Relaxed surfaces of Ti6CN (P-31c)

Miller indices refer to the conventional cell with roughly a = 5.2 Å, c = 9.8 Å. A slab's termination, or an adsorbate's site, needn't be the most stable one. Unless it was free, the lattice is the bulk crystal's, which may come from another functional.

A (2-1-12) slab with Ti12 beyond the crystal's formula (C8N8Ti60), relaxed in r2SCAN:
76
Lattice="8.9681 0 0 0 11.0134 0 0 0 24.2965" pbc="T T F"
N 4.539 3.088 7.455
Ti 3.057 4.503 7.548
Ti 5.956 4.533 7.526
Ti 0.033 4.61 7.484
Ti 1.463 10.124 7.518
Ti 4.479 10.11 7.517
Ti 7.469 10.129 7.5
Ti 3.124 1.624 7.874
Ti 5.904 1.612 7.889
Ti 8.915 1.591 7.884
Ti 1.446 7.092 7.891
Ti 4.538 7.082 7.91
Ti 7.505 7.062 7.935
C 1.527 5.214 8.732
C 2.962 10.729 8.739
Ti 1.461 3.308 9.629
Ti 3.032 8.799 9.609
Ti 5.98 8.816 9.631
Ti 8.88 8.841 9.622
Ti 4.59 3.322 9.667
Ti 7.496 3.33 9.659
N 8.96 1.847 9.882
N 4.493 7.342 9.9
Ti 1.494 0.408 10.041
Ti 4.432 0.349 10.099
Ti 7.525 0.365 10.066
Ti 0.057 5.866 10.093
Ti 2.993 5.899 10.05
Ti 5.925 5.87 10.076
C 6.032 3.989 11.037
C 7.427 9.499 11.013
Ti 0.08 2.134 11.918
Ti 5.946 2.089 11.929
Ti 4.415 7.649 11.914
Ti 7.523 7.606 11.913
Ti 3.011 2.094 11.983
Ti 1.472 7.601 11.969
N 4.484 0.638 12.148
N 0 6.145 12.148
Ti 7.496 4.69 12.328
Ti 5.957 10.196 12.313
Ti 4.553 4.641 12.383
Ti 1.445 4.684 12.383
Ti 3.022 10.201 12.368
Ti 8.888 10.156 12.378
C 1.541 2.791 13.284
C 2.936 8.301 13.26
Ti 1.443 0.912 14.231
Ti 4.536 0.927 14.198
Ti 3.043 6.42 14.221
Ti 5.975 6.391 14.246
Ti 8.911 6.424 14.204
Ti 7.474 0.868 14.256
N 4.475 4.948 14.397
N 0.009 10.443 14.414
Ti 1.472 8.96 14.638
Ti 4.378 8.968 14.63
Ti 0.088 3.449 14.674
Ti 2.988 3.474 14.665
Ti 5.936 3.491 14.688
Ti 7.507 8.982 14.668
C 6.006 1.561 15.557
C 7.441 7.076 15.564
Ti 1.464 5.228 16.361
Ti 4.43 5.208 16.386
Ti 7.522 5.198 16.406
Ti 0.053 10.699 16.413
Ti 3.064 10.678 16.407
Ti 5.844 10.666 16.422
Ti 5.911 7.787 16.749
Ti 1.499 2.162 16.797
Ti 4.489 2.18 16.779
Ti 7.505 2.166 16.778
Ti 8.936 7.68 16.813
Ti 3.012 7.757 16.771
N 4.43 9.202 16.841

A (2-1-12) slab with N2Ti12 beyond the crystal's formula (C8N10Ti60), relaxed in r2SCAN:
78
Lattice="8.9681 0 0 0 11.0134 0 0 0 24.2965" pbc="T T F"
N 4.517 3.1 7.449
N 8.935 8.607 7.449
Ti 3.039 4.508 7.532
Ti 5.923 4.557 7.515
Ti 8.961 4.607 7.516
Ti 1.445 10.014 7.532
Ti 4.491 10.114 7.516
Ti 7.53 10.063 7.515
Ti 3.112 1.625 7.87
Ti 5.891 1.634 7.886
Ti 8.913 1.599 7.888
Ti 1.372 7.132 7.87
Ti 4.539 7.106 7.888
Ti 7.561 7.141 7.886
C 1.518 5.229 8.712
C 2.966 10.735 8.712
Ti 1.444 3.306 9.611
Ti 3.04 8.813 9.611
Ti 4.575 3.324 9.665
Ti 7.482 3.312 9.654
Ti 5.97 8.818 9.654
Ti 8.877 8.831 9.665
N 8.957 1.835 9.881
N 4.495 7.342 9.881
Ti 1.496 0.397 10.031
Ti 2.988 5.904 10.031
Ti 4.433 0.356 10.093
Ti 7.523 0.359 10.055
Ti 0.051 5.863 10.093
Ti 5.929 5.866 10.055
C 6.021 3.992 11.031
C 7.431 9.499 11.031
Ti 0.071 2.127 11.908
Ti 5.94 2.095 11.935
Ti 4.413 7.634 11.908
Ti 7.512 7.602 11.935
Ti 3.009 2.089 11.977
Ti 1.475 7.596 11.977
N 4.484 0.638 12.148
N 0 6.145 12.148
Ti 7.493 4.694 12.32
Ti 5.959 10.201 12.32
Ti 1.456 4.688 12.362
Ti 4.555 4.656 12.388
Ti 3.028 10.195 12.362
Ti 8.897 10.163 12.388
C 1.537 2.791 13.266
C 2.947 8.298 13.266
Ti 1.445 0.918 14.241
Ti 4.535 0.921 14.204
Ti 3.039 6.425 14.241
Ti 8.917 6.427 14.204
Ti 7.472 0.88 14.265
Ti 5.98 6.386 14.265
N 4.473 4.948 14.415
N 0.011 10.455 14.415
Ti 0.091 3.459 14.632
Ti 2.998 3.472 14.642
Ti 1.486 8.979 14.642
Ti 4.393 8.966 14.632
Ti 5.928 3.477 14.686
Ti 7.524 8.984 14.686
C 6.002 1.555 15.585
C 7.45 7.061 15.585
Ti 1.407 5.149 16.411
Ti 4.429 5.184 16.408
Ti 7.596 5.158 16.427
Ti 0.055 10.691 16.408
Ti 3.077 10.656 16.411
Ti 5.856 10.665 16.427
Ti 1.439 2.227 16.782
Ti 4.477 2.176 16.781
Ti 7.523 2.276 16.764
N 0.033 3.683 16.847
Ti 0.007 7.683 16.781
Ti 3.045 7.733 16.782
Ti 5.929 7.782 16.764
N 4.451 9.19 16.847

A (2-1-12) slab with Ti24 beyond the crystal's formula (C6N6Ti60), relaxed in r2SCAN:
72
Lattice="8.9681 0 0 0 11.0134 0 0 0 24.2965" pbc="T T F"
Ti 6.017 4.599 7.528
Ti 0.043 4.664 7.536
Ti 1.471 10.071 7.541
Ti 4.455 10.1 7.511
Ti 7.468 10.116 7.528
Ti 3.029 4.654 7.608
Ti 3.05 1.566 7.881
Ti 8.922 1.558 7.897
Ti 4.449 7.037 7.91
Ti 5.98 1.524 7.971
Ti 7.566 6.996 7.988
Ti 1.436 7.058 8.013
C 2.959 10.714 8.765
Ti 1.49 3.34 9.616
Ti 4.571 3.366 9.626
Ti 5.984 8.813 9.629
Ti 7.519 3.357 9.651
Ti 3.047 8.817 9.656
Ti 8.894 8.847 9.656
N 0.017 1.874 9.885
N 4.493 7.349 9.901
Ti 1.497 0.421 10.054
Ti 4.431 0.354 10.1
Ti 7.544 0.383 10.092
Ti 0.063 5.823 10.109
Ti 3.005 5.884 10.098
Ti 5.914 5.871 10.097
C 6.037 3.985 11.026
C 7.415 9.504 11.017
Ti 0.082 2.145 11.915
Ti 5.95 2.087 11.902
Ti 4.414 7.646 11.923
Ti 7.53 7.611 11.922
Ti 3.021 2.104 11.981
Ti 1.48 7.59 11.95
N 4.484 0.638 12.148
N 0 6.145 12.148
Ti 7.488 4.7 12.346
Ti 5.947 10.186 12.315
Ti 4.554 4.644 12.373
Ti 1.438 4.679 12.374
Ti 8.886 10.145 12.382
Ti 3.018 10.203 12.395
C 1.553 2.786 13.279
C 2.931 8.305 13.27
Ti 1.424 0.894 14.205
Ti 4.537 0.923 14.196
Ti 7.471 0.856 14.242
Ti 3.055 6.419 14.199
Ti 5.964 6.407 14.199
Ti 8.905 6.467 14.187
N 4.475 4.942 14.396
N 8.951 10.416 14.412
Ti 0.074 3.444 14.641
Ti 5.921 3.474 14.641
Ti 1.449 8.933 14.645
Ti 2.984 3.477 14.668
Ti 4.397 8.924 14.671
Ti 7.478 8.95 14.681
C 6.009 1.576 15.531
Ti 7.532 5.232 16.284
Ti 1.402 5.294 16.309
Ti 2.988 10.766 16.325
Ti 4.519 5.253 16.386
Ti 0.046 10.732 16.4
Ti 5.918 10.724 16.416
Ti 5.939 7.636 16.688
Ti 1.5 2.174 16.769
Ti 4.513 2.19 16.785
Ti 7.497 2.219 16.755
Ti 8.925 7.626 16.761
Ti 2.951 7.691 16.768

A (2-1-12) slab with N4Ti24 beyond the crystal's formula (C6N10Ti60), relaxed in r2SCAN:
76
Lattice="8.9681 0 0 0 11.0134 0 0 0 24.2965" pbc="T T F"
N 4.544 3.115 7.477
Ti 5.978 4.532 7.527
N 0.009 8.575 7.473
Ti 1.48 9.988 7.531
Ti 4.522 10.108 7.534
Ti 7.579 10.06 7.522
Ti 3.118 4.593 7.603
Ti 0.055 4.678 7.558
Ti 3.142 1.637 7.855
Ti 5.912 1.623 7.913
Ti 8.922 1.6 7.881
Ti 4.428 7.056 7.876
Ti 7.619 7.1 7.91
Ti 1.39 7.122 7.952
C 2.981 10.749 8.703
Ti 1.478 3.349 9.613
Ti 3.074 8.838 9.636
Ti 5.993 8.792 9.638
Ti 4.573 3.332 9.678
Ti 7.518 3.349 9.674
Ti 8.907 8.831 9.684
N 0.019 1.864 9.863
N 4.493 7.34 9.87
Ti 1.509 0.412 10.015
Ti 4.439 0.358 10.093
Ti 7.537 0.376 10.054
Ti 0.017 5.84 10.107
Ti 2.994 5.892 10.062
Ti 5.909 5.85 10.067
C 6.018 3.98 11.048
C 7.437 9.505 11.018
Ti 0.084 2.119 11.9
Ti 5.964 2.081 11.936
Ti 4.422 7.621 11.904
Ti 7.527 7.613 11.946
Ti 3.016 2.098 11.998
Ti 1.487 7.58 11.954
N 4.484 0.638 12.148
N 0 6.145 12.148
Ti 7.481 4.71 12.342
Ti 5.952 10.192 12.299
Ti 1.441 4.677 12.35
Ti 4.546 4.67 12.392
Ti 3.004 10.209 12.361
Ti 8.884 10.171 12.397
C 2.95 8.31 13.248
C 1.531 2.785 13.278
Ti 1.431 0.901 14.242
Ti 4.529 0.918 14.203
Ti 3.059 6.44 14.23
Ti 5.975 6.398 14.234
Ti 8.952 6.45 14.19
Ti 7.459 0.865 14.281
N 4.475 4.95 14.426
N 8.949 10.426 14.434
Ti 0.061 3.459 14.613
Ti 1.45 8.941 14.623
Ti 4.395 8.958 14.619
Ti 2.975 3.499 14.658
Ti 5.894 3.452 14.661
Ti 7.49 8.941 14.684
C 5.987 1.541 15.593
Ti 7.578 5.168 16.344
Ti 1.349 5.19 16.387
Ti 4.54 5.234 16.421
Ti 0.046 10.691 16.416
Ti 3.056 10.668 16.384
Ti 5.826 10.653 16.442
Ti 8.913 7.612 16.738
Ti 5.85 7.697 16.693
Ti 1.389 2.231 16.775
Ti 4.446 2.182 16.762
Ti 7.488 2.302 16.766
N 8.959 3.715 16.824
Ti 2.99 7.758 16.77
N 4.424 9.175 16.82

A (2-1-12) slab with N2Ti24 beyond the crystal's formula (C6N8Ti60), relaxed in r2SCAN:
74
Lattice="8.9681 0 0 0 11.0134 0 0 0 24.2965" pbc="T T F"
N 4.543 3.1 7.481
Ti 5.98 4.522 7.531
Ti 0.058 4.668 7.532
Ti 1.492 10.078 7.525
Ti 4.503 10.108 7.535
Ti 7.508 10.131 7.522
Ti 3.116 4.574 7.609
Ti 3.138 1.63 7.864
Ti 5.913 1.607 7.911
Ti 8.924 1.586 7.878
Ti 4.439 7.038 7.901
Ti 7.585 7.016 7.979
Ti 1.432 7.063 8.017
C 2.969 10.736 8.735
Ti 1.477 3.355 9.622
Ti 3.065 8.821 9.638
Ti 6.002 8.79 9.622
Ti 4.581 3.33 9.68
Ti 7.526 3.363 9.668
Ti 8.913 8.843 9.655
N 0.013 1.874 9.867
N 4.495 7.339 9.888
Ti 1.503 0.427 10.03
Ti 4.437 0.349 10.098
Ti 7.535 0.38 10.068
Ti 0.044 5.839 10.103
Ti 2.998 5.889 10.078
Ti 5.91 5.859 10.079
C 6.032 3.983 11.046
C 7.427 9.505 11.009
Ti 0.088 2.129 11.909
Ti 5.963 2.08 11.927
Ti 1.483 7.586 11.946
Ti 4.419 7.636 11.908
Ti 7.535 7.616 11.926
Ti 3.018 2.099 11.993
N 4.484 0.638 12.148
N 0 6.145 12.148
Ti 5.95 10.191 12.303
Ti 1.433 4.674 12.371
Ti 4.549 4.654 12.388
Ti 7.485 4.704 12.35
Ti 3.005 10.21 12.369
Ti 8.88 10.161 12.388
C 1.541 2.785 13.287
C 2.936 8.307 13.251
Ti 1.433 0.897 14.228
Ti 4.531 0.927 14.199
Ti 3.058 6.432 14.217
Ti 5.97 6.401 14.218
Ti 8.924 6.451 14.193
Ti 7.465 0.85 14.266
N 4.473 4.951 14.409
N 8.955 10.417 14.43
Ti 0.055 3.447 14.641
Ti 1.443 8.927 14.629
Ti 4.387 8.96 14.617
Ti 2.966 3.5 14.675
Ti 5.903 3.469 14.659
Ti 7.491 8.935 14.675
C 5.999 1.554 15.562
Ti 7.536 5.227 16.279
Ti 1.383 5.274 16.317
Ti 4.529 5.252 16.396
Ti 0.045 10.704 16.419
Ti 3.055 10.683 16.385
Ti 5.83 10.66 16.432
Ti 5.852 7.716 16.687
Ti 1.46 2.159 16.774
Ti 4.465 2.182 16.762
Ti 7.476 2.212 16.772
Ti 8.91 7.622 16.765
Ti 2.988 7.768 16.765
N 4.425 9.19 16.815

A (2-1-12) slab with N6Ti36 beyond the crystal's formula (C4N10Ti60), relaxed in r2SCAN:
74
Lattice="8.9681 0 0 0 11.0134 0 0 0 24.2965" pbc="T T F"
N 4.497 3.091 7.495
Ti 5.934 4.524 7.531
N 8.956 8.598 7.495
Ti 7.518 10.031 7.531
Ti 3.076 4.572 7.61
Ti 0.033 4.675 7.568
Ti 1.408 10.079 7.61
Ti 4.451 10.182 7.568
Ti 0.036 1.543 7.873
Ti 3.118 1.628 7.923
Ti 5.85 1.583 7.947
Ti 4.448 7.05 7.873
Ti 1.366 7.135 7.923
Ti 7.602 7.09 7.947
Ti 1.449 3.368 9.64
Ti 3.035 8.875 9.64
Ti 4.537 3.334 9.694
Ti 7.498 3.328 9.661
Ti 5.954 8.835 9.661
Ti 8.915 8.84 9.694
N 0.021 1.859 9.853
N 4.463 7.366 9.853
Ti 1.507 0.399 10.04
Ti 2.977 5.906 10.04
Ti 4.456 0.332 10.107
Ti 7.55 0.366 10.065
Ti 0.028 5.839 10.107
Ti 5.902 5.873 10.065
C 6.008 3.989 11.031
C 7.444 9.495 11.031
Ti 0.075 2.109 11.894
Ti 5.953 2.094 11.946
Ti 4.409 7.615 11.894
Ti 7.499 7.6 11.946
Ti 3.005 2.082 11.981
Ti 1.479 7.588 11.981
N 4.484 0.638 12.148
N 0 6.145 12.148
Ti 7.489 4.702 12.315
Ti 5.963 10.209 12.315
Ti 1.469 4.69 12.35
Ti 4.559 4.675 12.402
Ti 3.015 10.196 12.35
Ti 8.893 10.182 12.402
C 1.524 2.795 13.266
C 2.96 8.301 13.266
Ti 1.418 0.911 14.232
Ti 4.512 0.944 14.19
Ti 3.066 6.417 14.232
Ti 8.94 6.451 14.19
Ti 7.461 0.878 14.257
Ti 5.992 6.384 14.257
N 4.505 4.924 14.444
N 8.947 10.431 14.444
Ti 0.053 3.45 14.602
Ti 3.014 3.455 14.635
Ti 1.47 8.962 14.635
Ti 4.431 8.956 14.602
Ti 5.933 3.416 14.656
Ti 7.519 8.922 14.656
Ti 1.366 5.2 16.349
Ti 3.118 10.707 16.349
Ti 4.52 5.24 16.424
Ti 7.602 5.155 16.374
Ti 5.85 10.662 16.374
Ti 8.932 10.747 16.424
Ti 4.517 2.108 16.728
Ti 7.561 2.211 16.687
Ti 8.935 7.615 16.728
Ti 5.892 7.718 16.687
Ti 1.45 2.259 16.765
N 0.013 3.692 16.801
Ti 3.034 7.766 16.765
N 4.471 9.199 16.801

A (2-1-12) slab with C2Ti24 beyond the crystal's formula (C8N6Ti60), relaxed in r2SCAN:
74
Lattice="8.9681 0 0 0 11.0134 0 0 0 24.2965" pbc="T T F"
Ti 0.046 4.605 7.495
Ti 3.039 4.61 7.529
Ti 6.02 4.609 7.511
Ti 1.445 10.116 7.529
Ti 4.438 10.111 7.495
Ti 7.432 10.116 7.511
Ti 5.964 1.531 7.941
Ti 3.042 1.586 7.902
Ti 8.92 1.57 7.908
Ti 7.488 7.038 7.941
Ti 1.442 7.092 7.902
Ti 4.532 7.077 7.908
C 1.533 5.209 8.759
C 2.951 10.715 8.759
Ti 1.469 3.295 9.626
Ti 4.591 3.338 9.621
Ti 7.49 3.328 9.637
Ti 3.015 8.802 9.626
Ti 5.962 8.834 9.637
Ti 8.861 8.844 9.621
N 8.962 1.846 9.903
N 4.49 7.353 9.903
Ti 1.489 0.404 10.063
Ti 4.426 0.352 10.1
Ti 7.531 0.369 10.087
Ti 0.058 5.859 10.1
Ti 2.995 5.911 10.063
Ti 5.921 5.876 10.087
C 6.039 3.99 11.019
C 7.413 9.497 11.019
Ti 0.078 2.15 11.924
Ti 5.936 2.094 11.907
Ti 7.516 7.6 11.907
Ti 4.406 7.656 11.924
Ti 3.015 2.1 11.972
Ti 1.469 7.606 11.972
N 4.484 0.638 12.148
N 0 6.145 12.148
Ti 7.499 4.684 12.324
Ti 5.953 10.19 12.324
Ti 4.562 4.634 12.372
Ti 1.452 4.69 12.39
Ti 8.89 10.14 12.372
Ti 3.032 10.197 12.39
C 1.555 2.793 13.277
C 2.929 8.3 13.277
Ti 1.437 0.907 14.209
Ti 4.542 0.924 14.197
Ti 7.479 0.872 14.233
Ti 3.047 6.414 14.209
Ti 5.973 6.379 14.233
Ti 8.91 6.431 14.197
N 4.478 4.937 14.393
N 0.006 10.444 14.393
Ti 0.107 3.446 14.675
Ti 3.006 3.456 14.66
Ti 5.953 3.488 14.671
Ti 1.478 8.962 14.66
Ti 4.377 8.952 14.675
Ti 7.499 8.995 14.671
C 6.017 1.575 15.538
C 7.435 7.082 15.538
Ti 4.436 5.213 16.388
Ti 7.526 5.198 16.394
Ti 1.48 5.252 16.355
Ti 0.048 10.72 16.388
Ti 5.926 10.705 16.394
Ti 3.004 10.759 16.355
Ti 1.536 2.174 16.785
Ti 4.53 2.179 16.802
Ti 7.523 2.174 16.768
Ti 2.948 7.681 16.785
Ti 5.929 7.681 16.768
Ti 8.922 7.685 16.802

A (2-1-12) slab with N2Ti36 beyond the crystal's formula (C6N8Ti72), relaxed in r2SCAN:
86
Lattice="8.9681 0 0 0 11.0134 0 0 0 26.5814" pbc="T T F"
Ti 5.985 4.592 7.545
Ti 0.018 4.651 7.547
Ti 7.468 10.099 7.545
Ti 4.466 10.158 7.547
Ti 3.015 4.614 7.641
Ti 1.469 10.121 7.641
Ti 0.019 1.516 7.903
Ti 4.465 7.022 7.903
Ti 3.078 1.517 7.98
Ti 5.917 1.481 8.03
Ti 1.406 7.024 7.98
Ti 7.535 6.987 8.03
Ti 1.472 3.36 9.643
Ti 3.012 8.867 9.643
Ti 7.503 3.332 9.663
Ti 4.519 3.358 9.661
Ti 5.949 8.839 9.663
Ti 8.933 8.865 9.661
N 0.036 1.867 9.883
N 4.448 7.374 9.883
Ti 4.429 0.317 10.113
Ti 1.506 0.395 10.085
Ti 7.568 0.378 10.1
Ti 0.055 5.824 10.113
Ti 2.978 5.902 10.085
Ti 5.884 5.885 10.1
C 6.018 3.992 11.02
C 7.434 9.499 11.02
Ti 0.072 2.132 11.917
Ti 5.944 2.094 11.901
Ti 4.412 7.638 11.917
Ti 7.509 7.601 11.901
Ti 3.012 2.074 11.999
Ti 1.472 7.581 11.999
N 4.499 0.636 12.155
N 8.954 6.142 12.155
Ti 7.486 4.686 12.338
Ti 5.966 10.193 12.338
Ti 4.55 4.645 12.387
Ti 1.448 4.672 12.364
Ti 3.036 10.179 12.364
Ti 8.902 10.151 12.387
C 1.524 2.783 13.291
C 2.96 8.29 13.291
Ti 1.448 0.894 14.217
Ti 4.55 0.922 14.195
Ti 7.486 0.88 14.244
Ti 3.036 6.401 14.217
Ti 5.966 6.387 14.244
Ti 8.902 6.428 14.195
N 4.499 4.931 14.426
N 8.954 10.437 14.426
Ti 3.012 3.492 14.582
Ti 1.472 8.999 14.582
Ti 0.072 3.435 14.664
Ti 5.944 3.472 14.68
Ti 4.412 8.942 14.664
Ti 7.509 8.979 14.68
C 6.018 1.574 15.562
C 7.434 7.081 15.562
Ti 1.506 5.171 16.497
Ti 4.429 5.249 16.468
Ti 7.568 5.188 16.481
Ti 2.978 10.678 16.497
Ti 5.884 10.695 16.481
Ti 0.055 10.756 16.468
N 0.036 3.699 16.699
N 4.448 9.206 16.699
Ti 1.472 2.206 16.939
Ti 4.519 2.208 16.921
Ti 7.503 2.234 16.918
Ti 3.012 7.713 16.939
Ti 5.949 7.741 16.918
Ti 8.933 7.715 16.921
Ti 3.078 4.049 18.602
Ti 5.917 4.086 18.552
Ti 1.406 9.556 18.602
Ti 7.535 9.592 18.552
Ti 0.019 4.051 18.679
Ti 4.465 9.557 18.679
Ti 3.015 0.952 18.94
Ti 1.469 6.459 18.94
Ti 0.018 0.915 19.035
Ti 5.985 0.974 19.037
Ti 4.466 6.422 19.035
Ti 7.468 6.481 19.037

A (2-1-12) slab with N4Ti36 beyond the crystal's formula (C4N8Ti60), relaxed in r2SCAN:
72
Lattice="8.9681 0 0 0 11.0134 0 0 0 24.2965" pbc="T T F"
N 4.497 3.079 7.505
Ti 5.941 4.516 7.542
Ti 0.03 4.651 7.542
Ti 7.471 10.12 7.538
Ti 3.075 4.555 7.616
Ti 1.471 10.143 7.624
Ti 4.465 10.183 7.572
Ti 0.03 1.54 7.883
Ti 3.113 1.625 7.929
Ti 5.863 1.585 7.946
Ti 4.457 7.03 7.892
Ti 1.406 7.032 7.975
Ti 7.557 7.003 8.009
Ti 1.451 3.372 9.649
Ti 3.018 8.866 9.629
Ti 4.546 3.336 9.7
Ti 7.505 3.341 9.665
Ti 5.965 8.826 9.653
Ti 8.93 8.87 9.652
N 0.02 1.864 9.868
N 4.459 7.367 9.867
Ti 4.453 0.317 10.114
Ti 1.503 0.392 10.06
Ti 7.544 0.373 10.081
Ti 0.045 5.838 10.102
Ti 2.98 5.903 10.059
Ti 5.899 5.881 10.085
C 6.02 3.992 11.036
C 7.439 9.493 11.021
Ti 0.075 2.117 11.907
Ti 5.95 2.094 11.944
Ti 4.41 7.633 11.895
Ti 7.506 7.604 11.927
Ti 3.007 2.083 11.978
Ti 1.474 7.592 11.97
N 4.484 0.638 12.148
N 0 6.145 12.148
Ti 7.494 4.698 12.326
Ti 5.961 10.207 12.319
Ti 1.462 4.686 12.369
Ti 4.558 4.657 12.401
Ti 3.018 10.197 12.353
Ti 8.893 10.173 12.389
C 1.529 2.797 13.275
C 2.948 8.298 13.261
Ti 1.424 0.904 14.215
Ti 7.465 0.885 14.237
Ti 4.515 0.959 14.182
Ti 3.069 6.41 14.211
Ti 5.988 6.388 14.237
Ti 8.923 6.452 14.194
N 4.509 4.923 14.429
N 8.948 10.426 14.429
Ti 0.038 3.42 14.644
Ti 3.003 3.464 14.643
Ti 1.463 8.949 14.631
Ti 7.517 8.918 14.647
Ti 4.422 8.954 14.597
Ti 5.95 3.424 14.668
Ti 1.411 5.287 16.288
Ti 7.562 5.258 16.322
Ti 4.512 5.26 16.405
Ti 3.106 10.705 16.35
Ti 5.855 10.665 16.367
Ti 8.938 10.751 16.413
Ti 4.503 2.107 16.724
Ti 7.498 2.147 16.672
Ti 5.893 7.735 16.68
Ti 1.497 2.17 16.758
Ti 8.938 7.639 16.754
Ti 3.027 7.774 16.754
N 4.471 9.212 16.791

A (2-1-12) slab with Ti36 beyond the crystal's formula (C6N6Ti72), relaxed in r2SCAN:
84
Lattice="8.9681 0 0 0 11.0134 0 0 0 26.5814" pbc="T T F"
Ti 3.001 4.602 7.635
Ti 5.991 4.58 7.573
Ti 0.023 4.656 7.587
Ti 1.474 10.119 7.643
Ti 4.443 10.101 7.565
Ti 7.458 10.108 7.554
Ti 0.016 1.526 7.917
Ti 3.075 1.502 7.981
Ti 5.908 1.457 8.047
Ti 1.502 7.035 8.017
Ti 4.47 6.996 7.995
Ti 7.47 7.019 8.067
Ti 5.99 8.879 9.64
Ti 7.503 3.337 9.677
Ti 1.471 3.36 9.656
Ti 4.524 3.35 9.663
Ti 2.955 8.86 9.657
Ti 8.928 8.891 9.657
N 0.034 1.874 9.898
Ti 4.417 0.317 10.121
Ti 1.501 0.401 10.092
Ti 7.57 0.39 10.121
Ti 0.064 5.847 10.119
Ti 2.967 5.9 10.097
Ti 5.91 5.898 10.112
C 6.012 3.998 11.029
C 7.437 9.506 11.031
Ti 0.071 2.141 11.93
Ti 5.931 2.099 11.903
Ti 4.418 7.617 11.92
Ti 7.503 7.598 11.886
Ti 3.01 2.082 12.003
Ti 1.488 7.578 11.972
N 4.496 0.637 12.165
N 8.956 6.149 12.158
Ti 7.489 4.686 12.342
Ti 5.965 10.193 12.341
Ti 1.438 4.671 12.371
Ti 4.539 4.659 12.383
Ti 8.914 10.147 12.381
Ti 3.032 10.181 12.369
C 1.525 2.787 13.306
C 2.959 8.286 13.275
Ti 1.452 0.892 14.213
Ti 4.538 0.926 14.201
Ti 7.488 0.88 14.241
Ti 3.046 6.402 14.21
Ti 5.963 6.387 14.239
Ti 8.913 6.414 14.199
N 4.496 4.924 14.424
N 8.956 10.436 14.416
Ti 2.996 3.495 14.609
Ti 1.474 8.991 14.579
Ti 0.066 3.457 14.661
Ti 5.949 3.475 14.695
Ti 4.413 8.932 14.651
Ti 7.522 8.974 14.678
C 6.015 1.567 15.55
C 7.44 7.075 15.553
Ti 1.517 5.173 16.485
Ti 4.42 5.226 16.462
Ti 7.542 5.175 16.469
Ti 2.983 10.672 16.489
Ti 5.883 10.683 16.46
Ti 0.067 10.756 16.461
N 4.45 9.199 16.684
Ti 1.529 2.213 16.924
Ti 4.524 2.182 16.924
Ti 7.462 2.194 16.942
Ti 3.013 7.713 16.926
Ti 5.949 7.736 16.904
Ti 8.928 7.723 16.918
Ti 5.982 4.054 18.515
Ti 7.544 9.616 18.535
Ti 2.982 4.038 18.564
Ti 0.014 4.077 18.586
Ti 1.409 9.571 18.601
Ti 4.468 9.547 18.665
Ti 3.01 0.954 18.939
Ti 1.483 6.471 18.947
Ti 0.041 0.972 19.017
Ti 5.994 0.965 19.027
Ti 4.461 6.417 18.994
Ti 7.461 6.493 19.009

A (2-1-12) slab with N2Ti36 beyond the crystal's formula (C6N8Ti72), relaxed in r2SCAN:
86
Lattice="8.9681 0 0 0 11.0134 0 0 0 26.5814" pbc="T T F"
N 4.504 3.06 7.515
Ti 7.465 10.117 7.543
Ti 3.067 4.536 7.624
Ti 5.949 4.491 7.558
Ti 0.033 4.653 7.574
Ti 1.476 10.139 7.632
Ti 4.441 10.122 7.592
Ti 0.013 1.542 7.892
Ti 3.119 1.611 7.926
Ti 5.864 1.559 7.988
Ti 1.479 7.047 8.007
Ti 4.461 6.995 7.981
Ti 7.493 7.028 8.053
Ti 5.996 8.862 9.635
Ti 8.933 8.889 9.648
Ti 4.54 3.329 9.706
Ti 7.513 3.34 9.682
Ti 1.459 3.369 9.659
Ti 2.957 8.855 9.653
N 0.032 1.87 9.878
Ti 4.434 0.315 10.126
Ti 1.503 0.399 10.072
Ti 7.565 0.38 10.103
Ti 0.058 5.855 10.106
Ti 2.964 5.905 10.081
Ti 5.905 5.894 10.091
C 6.012 4 11.035
C 7.446 9.5 11.027
Ti 0.073 2.126 11.92
Ti 5.936 2.094 11.917
Ti 4.417 7.608 11.915
Ti 7.494 7.593 11.885
Ti 3.011 2.079 12.009
Ti 1.49 7.58 11.98
N 8.959 6.149 12.149
N 4.494 0.634 12.172
Ti 7.488 4.689 12.337
Ti 5.969 10.198 12.325
Ti 1.441 4.667 12.359
Ti 4.54 4.664 12.391
Ti 3.026 10.18 12.358
Ti 8.919 10.157 12.371
C 1.512 2.787 13.306
C 2.972 8.286 13.276
Ti 1.458 0.893 14.224
Ti 4.533 0.916 14.21
Ti 3.043 6.406 14.222
Ti 5.964 6.384 14.244
Ti 8.912 6.409 14.19
Ti 7.483 0.875 14.256
N 4.493 4.924 14.432
N 8.958 10.439 14.41
Ti 2.994 3.493 14.602
Ti 1.473 8.994 14.573
Ti 0.067 3.465 14.666
Ti 5.959 3.48 14.696
Ti 4.411 8.947 14.662
Ti 7.516 8.979 14.665
C 7.44 7.073 15.546
C 6.006 1.573 15.554
Ti 1.52 5.169 16.501
Ti 4.426 5.218 16.476
Ti 7.548 5.179 16.49
Ti 2.981 10.674 16.509
Ti 5.887 10.693 16.479
Ti 0.05 10.758 16.455
N 4.452 9.203 16.703
Ti 1.527 2.218 16.928
Ti 4.519 2.184 16.934
Ti 7.456 2.211 16.947
Ti 3.025 7.704 16.922
Ti 5.939 7.733 16.899
Ti 8.912 7.744 16.876
Ti 5.959 4.045 18.529
Ti 3.005 4.026 18.574
Ti 0.023 4.078 18.6
Ti 7.588 9.514 18.594
Ti 1.365 9.462 18.656
Ti 4.471 9.531 18.689
Ti 3.008 0.934 18.949
Ti 0.043 0.951 18.989
Ti 5.987 0.956 19.038
Ti 4.451 6.42 19.007
Ti 1.417 6.537 18.957
Ti 7.503 6.582 19.023
N 8.948 8.013 19.066
